Relaxed structures from a DFT study of a regular Si-O bond near the interface of amorphous HfO2 on amorphous SiO2

They can include metastable forms and reference structures, such as a clean host or a free molecule. Learned potentials proposed many of the starting structures, and made any amorphous part.

A reaction's end (H2Hf40O151Si35), relaxed in r2SCAN:
228
Lattice="11 0 0 0 11 0 0 0 24.3671" pbc="T T T"
O 7.034 3.702 0.085
Si 7.983 2.377 0.191
Hf 8.034 7.36 0.163
Hf 3.321 10.779 0.203
O 1.217 3.279 0.555
O 0.824 8.746 0.599
O 7.006 1.265 0.921
Hf 4.329 7.613 0.89
O 9.303 2.799 1.079
Hf 10.588 4.612 1.141
O 6.242 8.016 1.222
O 1.649 0.288 1.255
O 9.034 8.718 1.406
Hf 10.822 10.433 1.403
O 8.716 5.83 1.485
Hf 7.253 10.094 1.48
O 3.984 0.908 1.855
O 3.449 9.295 1.853
O 8.993 0.15 1.984
Hf 2.232 2.117 2.065
O 0.65 5.865 2.267
O 4.144 3.386 2.515
O 3.436 6.715 2.458
Hf 5.642 1.964 2.695
O 0.145 1.37 2.89
O 5.822 10.804 2.925
O 7.367 3.017 2.969
O 0.187 9.153 3.01
Hf 9.225 1.884 3.112
O 9.808 4.122 3.22
Hf 7.894 4.976 3.209
Hf 1.607 7.638 3.186
O 7.524 9.14 3.298
O 1.493 3.452 3.405
Hf 9.321 8.291 3.409
Hf 3.711 10.464 3.482
O 5.969 5.501 3.622
Hf 3.997 5.101 3.667
O 2.532 1.015 3.912
Hf 0.381 4.986 4.32
O 8.338 6.669 4.322
O 8.159 0.593 4.367
O 10.907 7.103 4.38
O 2.73 8.768 4.433
O 5.344 1.698 4.626
O 2.18 5.987 4.58
Hf 6.652 10.097 4.843
Hf 1.108 1.965 4.997
O 9.992 2.313 5.159
O 4.66 10.178 5.207
O 3.862 3.883 5.311
O 9.263 9.095 5.309
O 7.636 4.422 5.428
O 6.125 8.162 5.413
O 4.46 6.284 5.55
O 0.268 0.155 5.694
Hf 6.532 6.215 5.699
O 1.265 3.873 5.818
O 10.173 5.293 6.003
Hf 9.183 0.328 6.082
Hf 4.096 8.359 6.088
Hf 9.827 7.296 6.2
Hf 4.439 2.202 6.335
O 2.408 1.635 6.617
Hf 9.076 3.612 6.563
Hf 2.744 5.14 6.581
O 7.277 10.638 6.692
O 8.052 6.796 7.04
O 0.459 8.023 7.113
O 8.368 1.825 7.157
Hf 0.791 10.072 7.25
O 2.729 9.668 7.366
O 4.857 0.561 7.519
O 3.205 6.989 7.477
O 5.91 2.875 7.581
O 5.057 8.765 7.815
O 9.768 10.281 7.776
O 3.415 3.682 7.933
O -0.001 3.062 7.999
O 1.243 5.523 8.038
O 5.837 5.76 8.009
Hf 6.745 0.949 8.221
O 8.81 4.294 8.434
Hf 1.815 2.242 8.504
O 0.834 0.476 8.694
Hf 1.7 7.431 8.766
Hf 7.784 6.062 8.93
Hf 4.013 10.333 8.94
Hf 5.117 3.998 9.229
Hf 10.798 4.623 9.235
Hf 4.91 7.374 9.239
O 9.765 6.509 9.278
O 3.291 1.237 9.506
O 6.043 10.411 9.548
O 8.424 1.082 9.639
O 6.893 7.709 9.623
O 0.444 8.94 9.563
O 3.236 8.475 9.682
Hf 10.066 10.781 9.753
O 3.886 5.763 9.931
O 5.942 2.186 10.042
O 6.896 4.601 10.149
O 1.385 3.556 10.269
O 1.167 6.34 10.506
Hf 7.935 2.849 10.614
O 9.063 9.219 10.739
O 9.823 3.581 10.838
Hf 10.49 7.668 10.896
O 3.971 3.599 10.985
Hf 7.033 9.348 11.018
O 10.82 0.871 11.165
O 3.874 10.557 11.319
Hf 4.191 1.63 11.396
Hf 2.65 5.072 11.44
O 5.178 8.348 11.439
O 7.046 0.129 11.902
Hf 0.293 2.597 11.883
O 9.686 6.109 12.01
O 7.367 6.909 12.015
O 2.363 1.828 12.329
H 6.46 6.903 12.349
Si 4.163 9.311 12.308
O 7.774 2.516 12.512
O 0.328 8.177 12.573
Si 6.863 1.258 13.034
O 5.312 1.704 13.011
O 1.113 4.324 12.98
O 3.641 5.9 12.963
Si 8.553 6.471 13.06
O 2.898 8.642 13.081
O 7.39 9.051 13.211
H 8.276 8.784 13.562
O 5.06 9.832 13.599
Si 1.844 1.399 13.841
O 0.326 1.902 13.77
Si 10.946 7.647 14.037
O 9.276 7.652 14.041
O 1.942 10.829 14.048
O 7.808 5.507 14.096
Si 4.486 6.081 14.323
O 5.589 7.337 14.266
Si 6.153 8.868 14.291
O 9.762 3.976 14.386
Si 0.311 4.561 14.417
Si 2.203 9.303 14.416
O 7.35 0.819 14.521
O 0.337 6.173 14.526
O 5.213 4.654 14.618
O 2.774 2.176 14.892
O 0.818 8.647 14.967
Si 8.486 4.565 15.219
O 3.26 9.234 15.639
O 6.9 9.447 15.607
O 3.628 6.387 15.677
O 0.846 4.023 15.847
Si 7.573 10.949 15.844
O 7.271 3.682 15.863
Si 5.649 3.903 15.996
O 9.14 0.023 16.285
O 4.926 2.475 16.269
Si 3.378 2.022 16.378
O 9.155 5.408 16.425
O 0.266 1.555 16.826
O 3.062 0.534 16.889
Si 0.919 3.038 17.128
Si 3.307 9.967 17.073
O 6.782 0.455 17.154
O 5.108 4.853 17.218
Si 4.287 6.266 17.164
O 2.514 2.937 17.402
O 5.419 7.391 17.415
Si 9.986 0.768 17.464
O 4.75 9.873 17.714
Si 9 5.777 17.984
O 2.326 9.168 18.076
O 7.754 6.719 18.199
Si 6.119 10.46 18.235
O 9.14 1.917 18.261
O 3.148 6.573 18.273
O 0.17 3.56 18.478
O 10.309 6.569 18.485
Si 6.512 7.608 18.588
O 7.008 9.149 18.578
O 10.386 10.684 18.603
O 8.73 4.441 18.844
Si 9.705 3.191 19.1
Si 2.633 7.915 19.064
O 5.902 0.3 19.578
O 1.291 7.557 19.825
Si 10.728 7.249 19.886
O 5.964 7.144 20.046
Si 9.895 10.247 20.092
O 3.71 8.399 20.186
O 9.928 8.634 20.171
O 8.403 10.781 20.406
Si 7.013 0.544 20.709
O 9.7 2.918 20.709
O 7.23 2.13 20.799
O 10.461 6.196 21.096
Si 4.78 7.565 21.076
O 10.88 10.92 21.191
Si 8.372 2.887 21.649
O 3.987 6.285 21.671
O 7.817 4.353 22.026
O 6.37 0.012 22.08
O 5.448 8.513 22.23
Si 0.411 0.348 22.649
O 0.978 1.884 22.598
O 5.202 4.223 22.671
Si 10.641 6.588 22.663
O 1.009 7.518 22.652
O 2.592 4.129 22.751
Si 3.882 5.154 22.851
Si 6.157 9.742 23.019
O 1.712 10.294 22.957
O 8.545 2.064 23.051
O 9.397 7.457 23.143
Si 6.684 4.642 23.161
Si 1.978 2.817 23.494
O 6.752 6.175 23.575
Si 1.585 8.693 23.565
O 10.75 5.33 23.688
O 3.19 8.631 23.827
O 7.52 9.349 23.798
O 10.437 0.046 23.873
O 3.116 1.805 24.059
O 3.912 5.94 24.254
O 5.274 10.255 24.298

A reaction's end (H2Hf40O151Si35), relaxed in r2SCAN:
228
Lattice="11 0 0 0 11 0 0 0 24.3671" pbc="T T T"
O 7.041 3.701 0.072
Hf 8.024 7.366 0.132
Si 7.976 2.369 0.175
Hf 3.294 10.78 0.22
O 0.746 8.736 0.521
O 1.177 3.268 0.566
O 7 1.267 0.926
Hf 4.307 7.618 0.892
O 9.299 2.796 1.056
Hf 10.577 4.638 1.14
O 6.224 8.028 1.198
O 1.601 0.275 1.254
Hf 10.789 10.387 1.348
O 9.016 8.719 1.396
O 8.703 5.837 1.471
Hf 7.246 10.1 1.478
O 3.957 0.908 1.867
O 3.428 9.298 1.871
O 8.997 0.152 1.976
Hf 2.192 2.105 2.078
O 0.638 5.881 2.28
O 4.157 3.397 2.514
O 3.435 6.724 2.473
Hf 5.639 1.973 2.691
O 0.158 1.429 2.923
O 5.819 10.809 2.923
O 7.367 3.026 2.97
O 0.195 9.134 2.981
Hf 9.233 1.897 3.104
O 9.809 4.135 3.214
Hf 7.891 4.987 3.209
Hf 1.629 7.643 3.234
O 7.528 9.151 3.301
O 1.521 3.48 3.415
Hf 9.325 8.296 3.419
Hf 3.715 10.472 3.504
O 5.973 5.518 3.626
Hf 4.005 5.099 3.667
O 2.526 1.015 3.925
Hf 0.379 4.996 4.333
O 8.344 6.677 4.319
O 8.181 0.606 4.367
O 10.917 7.116 4.415
O 2.752 8.779 4.47
O 5.354 1.709 4.627
O 2.187 5.994 4.588
Hf 6.667 10.123 4.851
Hf 1.114 1.991 5.01
O 9.993 2.349 5.176
O 4.677 10.21 5.228
O 3.889 3.901 5.318
O 9.274 9.104 5.315
O 7.642 4.442 5.443
O 6.146 8.195 5.452
O 4.478 6.313 5.568
O 0.282 0.18 5.714
Hf 6.542 6.24 5.711
O 1.281 3.893 5.822
O 10.178 5.312 6.039
Hf 9.198 0.35 6.091
Hf 4.128 8.4 6.145
Hf 9.848 7.322 6.237
Hf 4.461 2.219 6.344
O 2.433 1.655 6.621
Hf 9.076 3.634 6.582
Hf 2.769 5.178 6.578
O 7.29 10.667 6.7
O 8.055 6.829 7.054
O 0.483 8.071 7.127
O 8.378 1.847 7.164
Hf 0.825 10.113 7.278
O 2.774 9.742 7.377
O 3.174 7.045 7.452
O 4.885 0.586 7.56
O 5.929 2.913 7.581
O 9.791 10.328 7.788
O 3.435 3.707 7.935
O 5.093 8.782 7.905
O 0.014 3.077 8
O 1.277 5.534 8.007
O 5.856 5.814 8.045
Hf 6.767 0.992 8.242
Hf 1.842 2.267 8.504
O 8.795 4.274 8.504
O 0.863 0.51 8.726
Hf 1.691 7.44 8.784
Hf 7.801 6.102 8.954
Hf 4.038 10.356 8.983
Hf 5.116 4.036 9.238
Hf 10.843 4.668 9.208
O 9.826 6.553 9.179
Hf 4.924 7.398 9.345
O 3.321 1.28 9.533
O 8.449 1.158 9.645
O 0.435 8.973 9.584
O 6.114 10.48 9.637
O 3.195 8.504 9.672
O 6.961 7.665 9.815
Hf 10.069 10.84 9.766
O 3.824 5.8 9.917
O 5.982 2.244 10.032
O 6.861 4.694 10.178
O 1.411 3.552 10.258
Hf 7.999 2.991 10.5
O 1.079 6.282 10.466
O 9.054 9.292 10.692
O 9.879 3.747 10.872
Hf 10.413 7.699 10.856
O 3.995 3.651 11.018
Hf 7.039 9.402 11.092
O 10.828 0.908 11.206
O 5.124 8.318 11.289
O 3.953 10.59 11.305
Hf 4.211 1.677 11.418
Hf 2.601 5.088 11.439
O 8.965 6.585 11.78
Hf 0.292 2.654 11.858
O 7.437 10.958 12.232
Si 4.221 9.293 12.25
O 2.394 1.869 12.387
O 7.868 2.551 12.36
O 0.346 7.816 12.565
O 5.482 1.605 12.906
O 1.065 4.369 12.931
Si 7.068 1.306 13.043
O 3.421 5.916 13.032
O 7.279 8.124 12.99
O 2.899 8.751 13.001
Si 8.385 6.932 13.218
O 5.309 9.681 13.401
Si 1.787 1.389 13.849
O 0.347 2.103 13.818
O 1.568 10.811 13.846
O 7.72 5.683 14.003
Si 0.068 7.488 14.108
O 9.689 4.071 14.313
O 9.444 7.622 14.269
Si 6.288 8.648 14.258
Si 2.155 9.399 14.3
Si 0.297 4.453 14.418
Si 4.265 6.083 14.392
O 5.235 7.378 14.364
O 7.574 1.288 14.591
O 5.041 4.657 14.619
O 0.45 6.046 14.665
O 0.946 8.547 14.941
O 2.804 1.858 14.991
O 7.205 9.801 14.99
Si 8.419 4.694 15.098
O 3.246 9.601 15.454
Si 7.827 0.117 15.658
O 7.173 7.676 15.736
H 8.144 7.762 15.721
O 7.21 3.832 15.768
O 3.446 6.308 15.803
O 0.771 3.871 15.855
H 6.954 6.747 15.853
Si 5.59 3.907 15.953
O 9.398 0.068 16.113
O 4.985 2.429 16.231
O 9.044 5.538 16.347
Si 3.458 1.945 16.464
O 0.485 1.434 16.934
Si 3.493 9.984 16.986
O 7.119 0.336 17.098
O 3.253 0.553 17.241
Si 1.002 2.974 17.17
O 5.059 4.796 17.223
O 5.058 9.812 17.208
Si 4.141 6.146 17.266
Si 10.129 0.681 17.428
O 2.611 2.994 17.367
O 5.215 7.301 17.635
O 2.623 9.035 17.947
Si 8.928 5.721 17.951
Si 6.294 10.347 18.049
O 9.269 1.825 18.213
O 7.564 6.467 18.257
O 3.01 6.384 18.406
O 0.261 3.487 18.529
O 10.171 6.599 18.472
O 7.046 8.987 18.53
O 10.387 10.538 18.556
O 8.791 4.321 18.713
Si 6.436 7.493 18.676
Si 9.767 3.105 19.072
Si 2.638 7.849 19.05
O 5.918 0.179 19.378
O 1.187 7.727 19.683
Si 10.667 7.267 19.857
Si 9.864 10.209 20.065
O 5.979 7.139 20.188
O 3.674 8.325 20.215
O 9.827 8.604 20.227
O 8.377 10.772 20.324
Si 6.947 0.467 20.586
O 7.145 2.054 20.743
O 9.636 2.852 20.677
O 10.5 6.184 21.06
O 10.846 10.918 21.149
Si 4.732 7.525 21.15
Si 8.29 2.815 21.596
O 3.927 6.24 21.703
O 6.277 10.894 21.93
O 7.743 4.289 21.962
O 5.357 8.454 22.339
Si 0.381 0.343 22.611
O 0.945 1.882 22.584
Si 10.653 6.586 22.633
O 1.018 7.523 22.591
O 5.168 4.198 22.706
O 2.555 4.116 22.778
Si 3.848 5.124 22.891
O 1.69 10.3 22.919
O 8.474 2.022 23.018
Si 6.112 9.729 23.007
Si 6.667 4.62 23.141
O 9.397 7.443 23.116
Si 1.932 2.802 23.507
O 6.769 6.156 23.538
Si 1.559 8.703 23.521
O 10.768 5.344 23.678
O 10.403 0.04 23.832
O 3.15 8.644 23.85
O 7.492 9.363 23.774
O 3.071 1.796 24.074
O 3.897 5.93 24.283
O 5.252 10.308 24.271

A reaction's end (H2Hf40O151Si35), relaxed in r2SCAN:
228
Lattice="11 0 0 0 11 0 0 0 24.3671" pbc="T T T"
O 7.053 3.713 0.091
Hf 8.012 7.373 0.117
Si 7.979 2.373 0.177
Hf 3.276 10.775 0.231
O 0.713 8.728 0.507
O 1.163 3.273 0.571
O 6.999 1.271 0.924
Hf 4.299 7.617 0.893
O 9.303 2.797 1.058
Hf 10.576 4.647 1.136
O 6.214 8.037 1.199
O 1.584 0.267 1.268
Hf 10.774 10.374 1.332
O 9.006 8.723 1.387
O 8.699 5.846 1.459
Hf 7.237 10.102 1.473
O 3.946 0.905 1.874
O 3.411 9.294 1.887
O 8.996 0.155 1.974
Hf 2.185 2.108 2.077
O 0.632 5.894 2.28
O 4.156 3.397 2.503
O 3.428 6.729 2.48
Hf 5.634 1.972 2.68
O 0.163 1.463 2.933
O 5.814 10.809 2.919
O 7.363 3.022 2.966
O 0.186 9.132 2.976
Hf 9.231 1.901 3.097
O 9.802 4.145 3.211
Hf 7.88 4.984 3.18
Hf 1.629 7.653 3.241
O 7.526 9.152 3.294
O 1.536 3.503 3.41
Hf 9.318 8.289 3.409
Hf 3.708 10.477 3.51
O 5.96 5.513 3.607
Hf 3.99 5.094 3.659
O 2.525 1.025 3.931
Hf 0.374 5.007 4.326
O 8.327 6.671 4.301
O 8.178 0.606 4.36
O 10.907 7.121 4.418
O 2.737 8.788 4.489
O 5.343 1.706 4.615
O 2.181 6.004 4.594
Hf 6.665 10.124 4.84
Hf 1.103 2.003 5
O 9.983 2.351 5.169
O 4.676 10.204 5.228
O 3.87 3.901 5.31
O 9.263 9.096 5.309
O 7.628 4.436 5.422
O 6.148 8.197 5.445
O 4.483 6.307 5.566
O 0.273 0.179 5.678
Hf 6.544 6.241 5.678
O 1.266 3.9 5.817
O 10.169 5.316 6.033
Hf 9.194 0.351 6.081
Hf 4.136 8.389 6.146
Hf 9.841 7.325 6.24
Hf 4.437 2.217 6.324
O 2.414 1.651 6.617
Hf 9.063 3.642 6.555
Hf 2.757 5.174 6.577
O 7.284 10.675 6.689
O 8.043 6.807 7.045
O 0.487 8.062 7.123
O 8.382 1.851 7.156
Hf 0.832 10.102 7.226
O 3.164 7.042 7.442
O 2.78 9.729 7.381
O 4.859 0.594 7.544
O 5.915 2.923 7.55
O 9.806 10.304 7.757
O 3.421 3.691 7.937
O 5.092 8.758 7.913
O 0.019 3.058 7.996
O 1.27 5.531 8.006
O 5.836 5.81 8.078
Hf 6.751 1.028 8.2
Hf 1.836 2.252 8.512
O 8.791 4.263 8.48
O 0.872 0.481 8.688
Hf 1.702 7.435 8.785
Hf 7.794 6.074 8.947
Hf 4.022 10.355 8.973
Hf 5.112 4.037 9.23
Hf 10.83 4.652 9.196
O 9.811 6.542 9.176
Hf 4.926 7.4 9.379
O 8.435 1.106 9.633
O 3.294 1.23 9.57
O 0.446 8.955 9.585
O 6.1 10.51 9.555
O 3.213 8.509 9.696
Hf 10.1 10.822 9.734
O 6.973 7.663 9.796
O 3.807 5.813 9.923
O 5.984 2.236 10.004
O 6.87 4.671 10.184
O 1.38 3.527 10.258
O 1.061 6.267 10.45
Hf 7.989 2.948 10.498
O 9.083 9.294 10.685
O 9.852 3.736 10.855
Hf 10.426 7.68 10.851
Hf 7.049 9.456 10.924
O 3.983 3.639 10.975
O 10.844 0.897 11.169
O 5.226 8.415 11.328
Hf 4.187 1.676 11.449
Hf 2.56 5.049 11.415
O 4.041 10.605 11.427
O 8.944 6.589 11.77
Hf 0.249 2.643 11.877
O 7.917 2.446 12.345
O 7.343 10.882 12.253
O 2.38 1.911 12.409
Si 4.319 9.31 12.386
O 0.369 7.785 12.557
O 5.487 1.649 12.912
O 0.988 4.356 12.921
O 3.317 5.819 13.023
O 2.951 8.744 13.044
Si 7.048 1.263 13.058
O 7.475 8.29 13.06
Si 8.459 6.875 13.25
H 8.025 9.043 13.415
O 5.296 9.68 13.656
O 0.308 2.058 13.818
O 5.317 7.246 13.762
O 1.589 10.807 13.795
Si 1.771 1.389 13.862
O 7.684 5.693 13.98
Si 0.128 7.469 14.114
Si 4.338 6.07 14.249
O 9.663 4.146 14.319
O 9.506 7.558 14.274
Si 2.174 9.415 14.312
Si 0.277 4.475 14.431
Si 6.219 8.528 14.414
O 7.552 1.215 14.596
O 5.013 4.614 14.562
O 0.547 6.048 14.696
O 0.956 8.568 14.934
O 2.778 1.842 15.019
O 7.435 9.672 14.98
Si 8.382 4.755 15.126
O 3.205 9.669 15.502
Si 7.896 0.052 15.653
O 3.681 6.54 15.687
O 6.562 7.58 15.717
O 0.739 3.842 15.847
O 7.2 3.844 15.758
Si 5.581 3.945 15.926
O 9.464 0.113 16.102
O 4.982 2.468 16.233
H 7.204 7.989 16.302
O 9.04 5.569 16.36
Si 3.463 1.98 16.48
O 0.526 1.439 16.992
Si 3.495 10.034 17.028
O 7.165 0.271 17.081
Si 1.007 2.995 17.188
O 5.042 4.864 17.167
Si 4.178 6.24 17.208
O 5.065 9.812 17.201
O 3.301 0.606 17.297
Si 10.152 0.699 17.447
O 2.614 3.044 17.364
O 5.136 7.334 17.903
Si 8.911 5.749 17.953
O 2.623 9.11 18.006
Si 6.306 10.333 18.047
O 9.28 1.84 18.223
O 2.903 6.422 18.218
O 7.549 6.48 18.296
O 0.26 3.519 18.54
O 10.162 6.618 18.474
O 7.062 8.98 18.542
O 10.372 10.539 18.563
O 8.785 4.342 18.713
Si 6.452 7.495 18.795
Si 2.637 7.837 19.011
Si 9.765 3.132 19.074
O 5.933 0.187 19.361
O 1.2 7.715 19.687
Si 10.677 7.269 19.855
Si 9.862 10.209 20.072
O 3.689 8.241 20.199
O 9.842 8.606 20.246
O 6.08 7.186 20.339
O 8.375 10.766 20.351
Si 6.943 0.463 20.587
O 9.626 2.871 20.681
O 7.137 2.049 20.755
O 10.5 6.18 21.055
O 10.848 10.929 21.146
Si 4.738 7.511 21.19
Si 8.282 2.821 21.597
O 3.946 6.209 21.721
O 6.245 10.878 21.915
O 7.726 4.291 21.969
O 5.285 8.463 22.402
Si 0.374 0.348 22.608
O 0.937 1.886 22.588
Si 10.649 6.585 22.624
O 1.013 7.523 22.585
O 5.16 4.17 22.749
O 2.547 4.111 22.788
Si 3.846 5.107 22.914
O 1.682 10.303 22.924
O 8.471 2.029 23.02
Si 6.083 9.737 23.016
O 9.389 7.437 23.109
Si 6.659 4.617 23.155
Si 1.918 2.803 23.514
O 6.747 6.157 23.546
Si 1.542 8.704 23.518
O 10.767 5.347 23.675
O 10.392 0.045 23.826
O 7.473 9.368 23.768
O 3.125 8.648 23.874
O 3.051 1.797 24.097
O 3.883 5.923 24.302
O 5.242 10.331 24.288

A reaction's end (H2Hf40O151Si35), relaxed in HSE06:
228
Lattice="11 0 0 0 11 0 0 0 24.3671" pbc="T T T"
O 6.994 3.709 0.047
Hf 8.008 7.381 0.15
Si 7.952 2.403 0.18
Hf 3.279 10.805 0.252
O 0.74 8.762 0.529
O 1.146 3.299 0.572
Hf 4.296 7.642 0.911
O 7.001 1.298 0.951
O 9.264 2.846 1.066
Hf 10.56 4.672 1.173
O 6.213 8.037 1.205
O 1.591 0.298 1.295
Hf 10.782 10.4 1.34
O 9.006 8.754 1.405
O 8.682 5.878 1.519
Hf 7.248 10.133 1.496
O 3.957 0.945 1.885
O 3.43 9.335 1.893
O 9.008 0.185 1.986
Hf 2.191 2.148 2.083
O 0.623 5.928 2.305
O 4.163 3.438 2.534
O 3.425 6.755 2.492
Hf 5.633 2.01 2.719
O 0.159 1.53 2.94
O 5.827 10.847 2.946
O 7.359 3.067 2.998
O 0.184 9.164 2.982
Hf 9.223 1.938 3.104
O 9.802 4.173 3.232
Hf 7.879 5.027 3.264
Hf 1.626 7.684 3.252
O 7.518 9.169 3.303
O 1.544 3.548 3.416
Hf 9.321 8.329 3.426
Hf 3.719 10.52 3.517
Hf 3.992 5.13 3.696
O 5.963 5.548 3.682
O 2.525 1.066 3.935
Hf 0.376 5.054 4.336
O 8.171 0.643 4.368
O 8.355 6.72 4.363
O 10.918 7.172 4.429
O 2.736 8.832 4.484
O 5.304 1.743 4.641
O 2.182 6.045 4.612
Hf 6.686 10.126 4.87
Hf 1.101 2.057 4.99
O 9.972 2.396 5.195
O 4.698 10.207 5.217
O 3.862 3.94 5.345
O 9.247 9.144 5.321
O 7.641 4.487 5.471
O 6.154 8.207 5.496
O 0.251 0.241 5.622
O 4.458 6.345 5.599
O 1.254 3.939 5.826
Hf 6.525 6.258 5.782
O 10.169 5.365 6.026
Hf 9.178 0.438 6.097
Hf 4.121 8.425 6.149
Hf 9.816 7.365 6.234
Hf 4.418 2.249 6.363
O 2.389 1.689 6.644
Hf 9.091 3.697 6.599
Hf 2.751 5.21 6.607
O 7.306 10.719 6.714
O 8.066 6.843 7.109
O 0.443 8.159 7.132
Hf 0.858 10.188 7.149
O 8.351 1.923 7.173
O 2.781 9.731 7.321
O 4.866 0.612 7.546
O 3.212 7.053 7.531
O 5.888 2.935 7.6
O 9.872 10.445 7.768
O 5.077 8.843 7.903
O 3.401 3.742 7.965
O 1.223 5.621 7.971
O 0.044 3.117 8.072
O 5.861 5.811 8.051
Hf 6.749 1.046 8.251
O 8.844 4.336 8.509
Hf 1.824 2.287 8.557
O 1 0.445 8.685
Hf 1.635 7.513 8.769
Hf 7.835 6.12 9.019
Hf 3.987 10.395 8.955
Hf 5.134 4.052 9.265
Hf 10.865 4.748 9.257
O 9.835 6.607 9.287
Hf 4.859 7.408 9.283
O 3.376 1.361 9.55
O 8.424 1.152 9.64
O 6.041 10.543 9.647
O 3.159 8.549 9.659
O 0.437 9.006 9.676
Hf 10.144 10.8 9.747
O 6.85 7.638 9.791
O 6.004 2.278 10.049
O 3.852 5.801 9.967
O 6.901 4.673 10.185
O 1.429 3.672 10.334
O 1.109 6.34 10.43
O 8.921 9.218 10.353
Hf 8.04 2.954 10.539
O 10.883 1.194 10.91
O 9.851 3.862 10.919
Hf 7.028 9.374 10.941
Hf 10.446 7.763 10.983
O 4.019 3.685 11.082
O 5.085 8.358 11.257
O 3.842 10.623 11.289
Hf 4.22 1.706 11.42
Hf 2.638 5.159 11.462
O 8.909 6.671 11.775
Hf 0.273 2.777 11.901
Si 4.172 9.328 12.186
O 10.366 9.868 12.214
O 7.646 10.795 12.237
O 2.401 1.917 12.414
O 7.99 2.391 12.39
H 9.501 10.24 12.474
O 0.485 7.386 12.635
O 5.594 1.459 12.798
H 0.058 10.264 12.775
O 7.257 8.177 12.932
Si 7.16 1.135 13.008
O 2.931 8.716 13.017
O 1.013 4.391 13.107
O 3.487 5.964 13.065
Si 8.366 6.992 13.233
O 5.255 9.748 13.359
O 0.259 1.93 13.74
O 1.581 10.743 13.729
Si 1.746 1.346 13.806
O 7.669 5.783 14.035
Si 6.204 8.68 14.106
Si 0.077 7.409 14.174
O 9.469 7.668 14.214
Si 2.182 9.366 14.305
O 9.627 4.175 14.43
Si 4.341 6.088 14.418
O 5.383 7.35 14.444
O 7.527 0.933 14.576
Si 0.234 4.516 14.563
O 5.048 4.638 14.62
O 0.928 8.569 14.898
O 2.72 1.733 15.007
O 0.409 6.064 14.971
Si 8.329 4.818 15.167
O 7.12 9.387 15.229
O 3.229 9.599 15.492
O 7.191 3.811 15.749
Si 7.727 10.837 15.722
O 3.56 6.356 15.833
O 0.69 3.731 15.89
Si 5.576 3.865 15.946
O 4.946 2.386 16.137
O 9.275 10.847 16.228
Si 3.442 1.888 16.44
O 8.842 5.709 16.418
O 0.407 1.293 16.909
O 6.89 0.208 17.045
Si 3.416 9.933 17.055
Si 0.957 2.819 17.18
O 4.997 4.67 17.241
O 3.328 0.514 17.257
Si 4.306 6.142 17.266
O 2.562 2.887 17.354
Si 10.07 0.548 17.462
O 5.586 7.096 17.5
O 4.902 9.574 17.49
Si 8.967 5.706 18.019
O 2.434 9.052 17.972
Si 6.209 10.233 18.116
O 9.212 1.692 18.242
O 3.245 6.514 18.425
O 10.315 6.447 18.495
O 7.104 8.951 18.532
O 0.258 3.296 18.564
O 8.823 4.207 18.563
O 10.398 10.456 18.607
O 7.793 6.476 18.747
Si 6.552 7.443 18.741
Si 9.735 2.997 19.053
Si 2.647 7.883 19.08
O 5.933 0.108 19.431
O 1.254 7.558 19.746
Si 10.717 7.167 19.884
Si 9.882 10.131 20.112
O 5.862 7.194 20.175
O 9.902 8.526 20.237
O 3.621 8.447 20.26
O 8.39 10.677 20.395
Si 6.973 0.411 20.62
O 7.159 1.999 20.738
O 9.598 2.84 20.666
O 10.498 6.137 21.119
Si 4.663 7.595 21.166
O 10.86 10.882 21.172
Si 8.265 2.804 21.596
O 3.856 6.31 21.718
O 7.696 4.271 21.933
O 6.279 10.902 21.972
O 5.334 8.476 22.364
Si 0.393 0.359 22.616
O 0.956 1.897 22.582
O 0.994 7.558 22.609
O 5.138 4.262 22.672
Si 10.635 6.615 22.667
O 2.538 4.147 22.799
Si 3.817 5.176 22.89
O 1.699 10.325 22.945
O 8.461 2.045 23.031
Si 6.092 9.741 23.04
Si 6.642 4.637 23.118
O 9.379 7.476 23.131
Si 1.912 2.834 23.521
O 6.791 6.162 23.532
Si 1.552 8.728 23.533
O 10.748 5.397 23.733
O 10.413 0.072 23.834
O 7.471 9.377 23.805
O 3.136 8.669 23.88
O 3.039 1.836 24.126
O 3.893 5.963 24.289
O 5.234 10.33 24.295
